Relaxed point defects in PtBi2 (Pa-3)

Each is one defect in a periodic cell, named by the atoms that it adds and removes. Nearby atoms may have rearranged, and its site needn't be the most stable one. Unless it was free, the lattice is the bulk crystal's, which may come from another functional.

One Pt vacancy (Bi32Pt15), relaxed in r2SCAN+rVV10:
47
Lattice="6.7337 -6.7337 -6.7337 6.7337 6.7337 -6.7337 6.7337 6.7337 6.7337" pbc="T T T"
Bi 12.622 0.832 -9.263
Bi 10.959 -2.502 -9.221
Bi 10.98 4.225 -9.236
Bi 9.215 0.878 -7.603
Bi 14.349 4.233 -7.605
Bi 7.67 4.343 -7.587
Pt 6.734 0 -6.734
Pt 10.104 3.348 -6.731
Pt 16.847 3.391 -6.723
Bi 10.967 -0.871 -5.852
Bi 5.902 2.53 -5.889
Bi 12.599 2.481 -5.856
Bi 10.938 5.889 -5.902
Bi 17.81 5.881 -5.797
Bi 7.587 5.797 -4.343
Bi 14.345 5.865 -4.253
Bi 7.605 -0.882 -4.233
Bi 9.236 2.487 -4.225
Pt 6.723 -3.379 -3.391
Pt 3.385 -0.003 -3.371
Pt 10.125 0.011 -3.354
Pt 13.471 3.371 -3.385
Pt 10.076 6.723 -3.379
Pt 16.816 6.737 -3.363
Pt 6.731 3.363 -3.348
Pt 13.478 10.113 -3.343
Bi 5.856 0.869 -2.481
Bi 10.965 4.247 -2.508
Bi 12.596 7.615 -2.501
Bi 12.614 0.937 -2.391
Bi 2.391 0.853 -0.937
Bi 7.603 4.253 -0.878
Bi 9.234 7.605 -0.882
Bi 9.263 0.845 -0.832
Bi 14.3 4.204 -0.845
Pt 6.734 0 0
Pt 3.354 3.343 -0.011
Pt 10.097 3.385 -0.003
Pt 6.734 6.734 0
Bi 12.531 2.391 0.853
Bi 5.852 2.501 0.871
Bi 10.987 5.856 0.869
Bi 2.49 2.49 2.49
Bi 9.221 2.508 2.502
Bi 7.579 5.902 2.53
Bi 9.242 9.236 2.487
Bi 4.244 4.244 4.244

One Bi vacancy (Bi31Pt16), relaxed in r2SCAN+rVV10:
47
Lattice="6.7337 -6.7337 -6.7337 6.7337 6.7337 -6.7337 6.7337 6.7337 6.7337" pbc="T T T"
Pt 13.389 3.408 -10.032
Bi 10.982 -2.459 -9.303
Bi 12.599 0.897 -9.225
Bi 10.898 4.248 -9.193
Bi 7.63 -2.491 -7.602
Bi 9.236 0.888 -7.604
Bi 14.316 4.259 -7.589
Pt 10.141 -3.299 -6.812
Pt 6.747 0.008 -6.722
Pt 13.479 0.013 -6.725
Pt 10.079 3.377 -6.712
Pt 13.476 6.745 -6.72
Bi 10.993 -0.855 -5.885
Bi 5.86 2.513 -5.859
Bi 17.733 5.854 -5.908
Bi 5.935 -4.21 -5.81
Bi 12.597 2.502 -5.846
Bi 10.977 5.865 -5.837
Bi 7.625 -0.939 -4.252
Bi 9.218 2.472 -4.23
Bi 7.658 5.935 -4.21
Bi 14.355 5.864 -4.232
Pt 10.108 -0.061 -3.358
Pt 13.489 3.346 -3.357
Pt 6.756 3.403 -3.354
Pt 16.844 6.755 -3.388
Pt 3.38 0.022 -3.33
Pt 10.169 6.656 -3.326
Bi 12.588 0.826 -2.468
Bi 5.906 0.865 -2.506
Bi 11.008 4.164 -2.486
Bi 12.613 7.583 -2.475
Bi 9.247 0.875 -0.873
Bi 9.216 7.625 -0.939
Bi 14.293 10.999 -0.879
Bi 2.524 0.924 -0.799
Bi 7.599 4.227 -0.827
Pt 10.11 10.108 -0.061
Pt 0.024 0.024 0.024
Pt 10.137 3.38 0.022
Bi 5.794 2.482 0.891
Bi 10.961 5.906 0.865
Bi 9.206 2.504 2.484
Bi 7.608 5.86 2.513
Bi 9.238 9.218 2.472
Pt 6.673 3.376 3.374
Bi 3.982 3.982 3.982
